Relaxed structures from a DFT study of atomic N adsorbed on Si0.5Ge0.5(100), with OH on each dimer's Si and H on its Ge, on alternate sides of the row

They can include metastable forms and reference structures, such as a clean host or a free molecule. Learned potentials proposed many of the starting structures, and made any amorphous part.

A slab (Ge28H24NO4Si28, net moment 1 μB), relaxed in r2SCAN+rVV10 with the first 32 atoms held:
85
Lattice="11.0667 0 0 0 11.0667 0 0 0 28" pbc="T T F"
H 3.598 0.842 5.015
H 9.121 0.841 5.006
H 4.704 1.916 5.021
H 10.257 1.954 5.036
H 0.807 3.582 5.037
H 6.372 3.599 5.017
H 1.93 4.685 5.029
H 7.483 4.721 5.046
H 9.133 6.326 5.044
H 3.584 6.371 5
H 4.724 7.489 5.036
H 10.237 7.505 5.044
H 0.831 9.102 5.049
H 6.342 9.119 5.042
H 1.928 10.234 5.017
H 7.467 10.225 5.018
Ge 2.767 0 5.959
Ge 8.3 0 5.959
Si 0 2.767 5.959
Ge 5.533 2.767 5.959
Ge 2.767 5.533 5.959
Si 8.3 5.533 5.959
Si 0 8.3 5.959
Si 5.533 8.3 5.959
Si 1.383 1.383 7.343
Ge 6.917 1.383 7.343
Si 4.15 4.15 7.343
Ge 9.683 4.15 7.343
Si 1.383 6.917 7.343
Si 6.917 6.917 7.343
Ge 4.15 9.683 7.343
Ge 9.683 9.683 7.343
Si 2.719 2.812 8.678
Si 0.042 5.52 8.715
Ge 5.536 5.529 8.724
Ge 2.762 8.268 8.742
Si 8.264 8.293 8.684
Si 5.545 11.056 8.702
Ge 0.002 0.043 8.761
Ge 8.329 2.747 8.787
Ge 4.108 1.381 9.983
Ge 9.639 6.886 10.018
Si 1.399 9.688 10.049
Si 1.37 4.138 10.146
Si 6.933 4.164 10.074
Ge 6.911 9.677 10.124
Si 9.718 1.407 10.218
Ge 4.18 6.919 10.228
Ge 5.554 2.746 11.372
Si 8.222 5.559 11.417
Ge 0 8.306 11.364
Si 2.758 11.055 11.354
Si 0.016 2.787 11.581
Ge 2.752 5.49 11.638
Si 5.545 8.358 11.603
Ge 8.351 11.039 11.59
Si 1.427 1.288 12.794
Si 4.064 9.755 12.824
Ge 6.828 1.356 12.908
Ge 9.591 4.232 12.882
Ge 1.281 6.961 12.947
Si 6.967 6.964 12.887
Si 9.801 9.63 12.881
Ge 4.205 3.995 12.95
Si 4.99 0.398 14.116
Ge 3.231 2.108 14.138
N 6.104 6.231 14.137
Ge 8.834 7.851 14.12
Ge 2.249 8.875 14.113
Si 0.496 10.608 14.068
Ge 7.85 3.127 14.21
Si 10.495 6.048 14.158
Si 5.965 4.635 14.551
H 8.412 8.234 15.546
H 2.798 2.463 15.573
H 8.378 2.645 15.572
H 2.656 8.553 15.562
O 5.368 10.925 15.635
O 0.002 11.042 15.591
O 10.824 5.516 15.694
H 0.574 0.579 16.072
O 5.471 4.321 16.09
H 5.828 0.475 16.211
H 11.047 6.187 16.345
H 4.953 5.015 16.51

A slab (Ge28H24NO4Si28, net moment 1 μB), relaxed in r2SCAN+rVV10 with the first 32 atoms held:
85
Lattice="11.0667 0 0 0 11.0667 0 0 0 28" pbc="T T F"
H 3.598 0.842 5.015
H 9.121 0.841 5.006
H 4.704 1.916 5.021
H 10.257 1.954 5.036
H 0.807 3.582 5.037
H 6.372 3.599 5.017
H 1.93 4.685 5.029
H 7.483 4.721 5.046
H 9.133 6.326 5.044
H 3.584 6.371 5
H 4.724 7.489 5.036
H 10.237 7.505 5.044
H 0.831 9.102 5.049
H 6.342 9.119 5.042
H 1.928 10.234 5.017
H 7.467 10.225 5.018
Ge 2.767 0 5.959
Ge 8.3 0 5.959
Si 0 2.767 5.959
Ge 5.533 2.767 5.959
Ge 2.767 5.533 5.959
Si 8.3 5.533 5.959
Si 0 8.3 5.959
Si 5.533 8.3 5.959
Si 1.383 1.383 7.343
Ge 6.917 1.383 7.343
Si 4.15 4.15 7.343
Ge 9.683 4.15 7.343
Si 1.383 6.917 7.343
Si 6.917 6.917 7.343
Ge 4.15 9.683 7.343
Ge 9.683 9.683 7.343
Si 2.72 2.813 8.678
Si 0.042 5.52 8.715
Ge 5.536 5.527 8.724
Ge 2.762 8.268 8.742
Si 8.265 8.294 8.683
Si 5.545 11.057 8.701
Ge -0.001 0.043 8.76
Ge 8.329 2.746 8.788
Ge 4.11 1.384 9.982
Ge 9.639 6.886 10.016
Si 1.397 9.689 10.047
Si 1.369 4.136 10.146
Si 6.933 4.161 10.076
Ge 6.914 9.681 10.123
Si 9.719 1.408 10.221
Ge 4.179 6.917 10.228
Si 2.755 11.059 11.348
Ge 5.558 2.741 11.379
Si 8.221 5.56 11.414
Ge 0.002 8.305 11.363
Si 0.016 2.786 11.585
Ge 2.753 5.484 11.639
Si 5.544 8.361 11.596
Ge 8.351 11.043 11.596
Si 1.431 1.287 12.797
Si 4.066 9.763 12.811
Ge 6.828 1.354 12.929
Ge 9.592 4.24 12.88
Ge 1.294 6.968 12.946
Si 6.969 6.97 12.878
Si 9.806 9.631 12.88
Ge 4.209 3.994 12.955
Si 4.973 0.41 14.13
N 6.106 6.251 14.138
Ge 8.84 7.846 14.114
Ge 2.263 8.877 14.114
Si 0.503 10.603 14.071
Ge 3.227 2.115 14.15
Ge 7.845 3.143 14.214
Si 10.522 6.055 14.156
Si 5.96 4.654 14.556
H 8.406 8.235 15.538
H 2.79 2.469 15.582
H 8.383 2.679 15.58
H 2.679 8.554 15.558
O 11.064 11.039 15.588
O 5.283 0.007 15.705
O 11.001 5.649 15.689
H 5.865 10.324 15.861
H 0.635 0.432 16.141
O 5.473 4.346 16.095
H 10.344 5.239 16.258
H 4.846 4.967 16.478

A slab (Ge28H24NO4Si28, net moment 1 μB), relaxed in r2SCAN+rVV10 with the first 32 atoms held:
85
Lattice="11.0667 0 0 0 11.0667 0 0 0 28" pbc="T T F"
H 3.598 0.842 5.015
H 9.121 0.841 5.006
H 4.704 1.916 5.021
H 10.257 1.954 5.036
H 0.807 3.582 5.037
H 6.372 3.599 5.017
H 1.93 4.685 5.029
H 7.483 4.721 5.046
H 9.133 6.326 5.044
H 3.584 6.371 5
H 4.724 7.489 5.036
H 10.237 7.505 5.044
H 0.831 9.102 5.049
H 6.342 9.119 5.042
H 1.928 10.234 5.017
H 7.467 10.225 5.018
Ge 2.767 0 5.959
Ge 8.3 0 5.959
Si 0 2.767 5.959
Ge 5.533 2.767 5.959
Ge 2.767 5.533 5.959
Si 8.3 5.533 5.959
Si 0 8.3 5.959
Si 5.533 8.3 5.959
Si 1.383 1.383 7.343
Ge 6.917 1.383 7.343
Si 4.15 4.15 7.343
Ge 9.683 4.15 7.343
Si 1.383 6.917 7.343
Si 6.917 6.917 7.343
Ge 4.15 9.683 7.343
Ge 9.683 9.683 7.343
Si 2.719 2.813 8.678
Si 0.042 5.519 8.715
Ge 5.537 5.527 8.724
Ge 2.762 8.268 8.741
Si 8.264 8.293 8.683
Si 5.545 11.057 8.702
Ge -0.001 0.044 8.76
Ge 8.329 2.747 8.788
Ge 4.109 1.383 9.984
Ge 9.638 6.885 10.017
Si 1.397 9.689 10.046
Si 1.369 4.137 10.147
Si 6.933 4.161 10.076
Ge 6.913 9.679 10.122
Si 9.718 1.409 10.221
Ge 4.179 6.917 10.227
Si 2.754 11.057 11.349
Ge 5.558 2.74 11.378
Si 8.223 5.556 11.417
Ge 0.001 8.305 11.36
Si 0.016 2.788 11.586
Ge 2.753 5.485 11.639
Si 5.544 8.359 11.596
Ge 8.349 11.044 11.593
Si 1.431 1.289 12.799
Si 4.066 9.761 12.812
Ge 6.828 1.354 12.928
Ge 9.585 4.23 12.887
Ge 1.283 6.96 12.944
Si 6.967 6.965 12.88
Si 9.806 9.634 12.874
Ge 4.21 3.994 12.954
Si 4.974 0.408 14.128
N 6.104 6.245 14.139
Ge 8.838 7.853 14.109
Ge 2.255 8.876 14.104
Si 0.499 10.605 14.067
Ge 3.229 2.114 14.152
Ge 7.845 3.132 14.227
Si 10.499 6.045 14.156
Si 5.963 4.649 14.561
H 8.408 8.241 15.534
H 2.794 2.469 15.583
H 8.381 2.66 15.586
H 2.667 8.553 15.553
O 11.064 11.03 15.59
O 5.287 0.006 15.703
O 10.828 5.518 15.692
H 5.913 10.361 15.859
H 0.572 0.549 16.089
O 5.46 4.346 16.095
H 0.001 6.185 16.341
H 4.899 5.017 16.497

A slab (Ge28H24NO4Si28, net moment 1 μB), relaxed in r2SCAN+rVV10 with the first 32 atoms held:
85
Lattice="11.0667 0 0 0 11.0667 0 0 0 28" pbc="T T F"
H 3.598 0.842 5.015
H 9.121 0.841 5.006
H 4.704 1.916 5.021
H 10.257 1.954 5.036
H 0.807 3.582 5.037
H 6.372 3.599 5.017
H 1.93 4.685 5.029
H 7.483 4.721 5.046
H 9.133 6.326 5.044
H 3.584 6.371 5
H 4.724 7.489 5.036
H 10.237 7.505 5.044
H 0.831 9.102 5.049
H 6.342 9.119 5.042
H 1.928 10.234 5.017
H 7.467 10.225 5.018
Ge 2.767 0 5.959
Ge 8.3 0 5.959
Si 0 2.767 5.959
Ge 5.533 2.767 5.959
Ge 2.767 5.533 5.959
Si 8.3 5.533 5.959
Si 0 8.3 5.959
Si 5.533 8.3 5.959
Si 1.383 1.383 7.343
Ge 6.917 1.383 7.343
Si 4.15 4.15 7.343
Ge 9.683 4.15 7.343
Si 1.383 6.917 7.343
Si 6.917 6.917 7.343
Ge 4.15 9.683 7.343
Ge 9.683 9.683 7.343
Si 5.542 0.003 8.704
Si 2.741 2.8 8.665
Si 0.059 5.51 8.714
Ge 5.536 5.526 8.715
Ge 2.723 8.286 8.735
Si 8.265 8.293 8.69
Ge 11.058 0.046 8.777
Ge 8.336 2.737 8.796
Ge 4.117 1.391 10.007
Ge 9.646 6.868 10.009
Si 1.438 4.143 10.123
Si 6.934 4.159 10.066
Si 1.363 9.679 10.087
Ge 6.92 9.708 10.12
Ge 4.138 6.923 10.173
Si 9.73 1.42 10.26
Ge 5.551 2.778 11.397
Si 8.244 5.53 11.401
Ge 11.048 8.242 11.42
Si 2.74 11.059 11.362
Si 5.465 8.389 11.504
Si 0.119 2.801 11.557
Ge 8.358 11.034 11.65
Ge 2.808 5.463 11.655
Si 6.851 6.972 12.693
Si 1.45 1.287 12.841
Ge 9.727 4.249 12.836
Si 4.04 9.754 12.813
Ge 6.779 1.36 12.935
Si 9.763 9.54 12.949
Ge 4.331 4.076 13.047
Ge 1.298 6.893 12.963
Si 4.95 0.397 14.147
Ge 2.24 8.84 14.129
Si 0.482 10.57 14.098
Ge 3.267 2.161 14.168
Ge 8.144 2.953 14.166
Si 5.999 5.432 14.22
Ge 8.464 7.92 14.174
N 7.48 4.684 14.749
Si 8.991 5.6 14.737
H 8.756 2.329 15.433
H 7.739 8.577 15.368
O 5.257 6.227 15.464
H 2.828 2.468 15.613
H 2.696 8.566 15.572
O 11.061 11.004 15.623
O 5.287 11.048 15.713
H 5.83 10.265 15.848
H 0.603 0.473 16.14
O 9.735 5.344 16.178
H 10.603 5.743 16.279
H 5.273 5.791 16.321
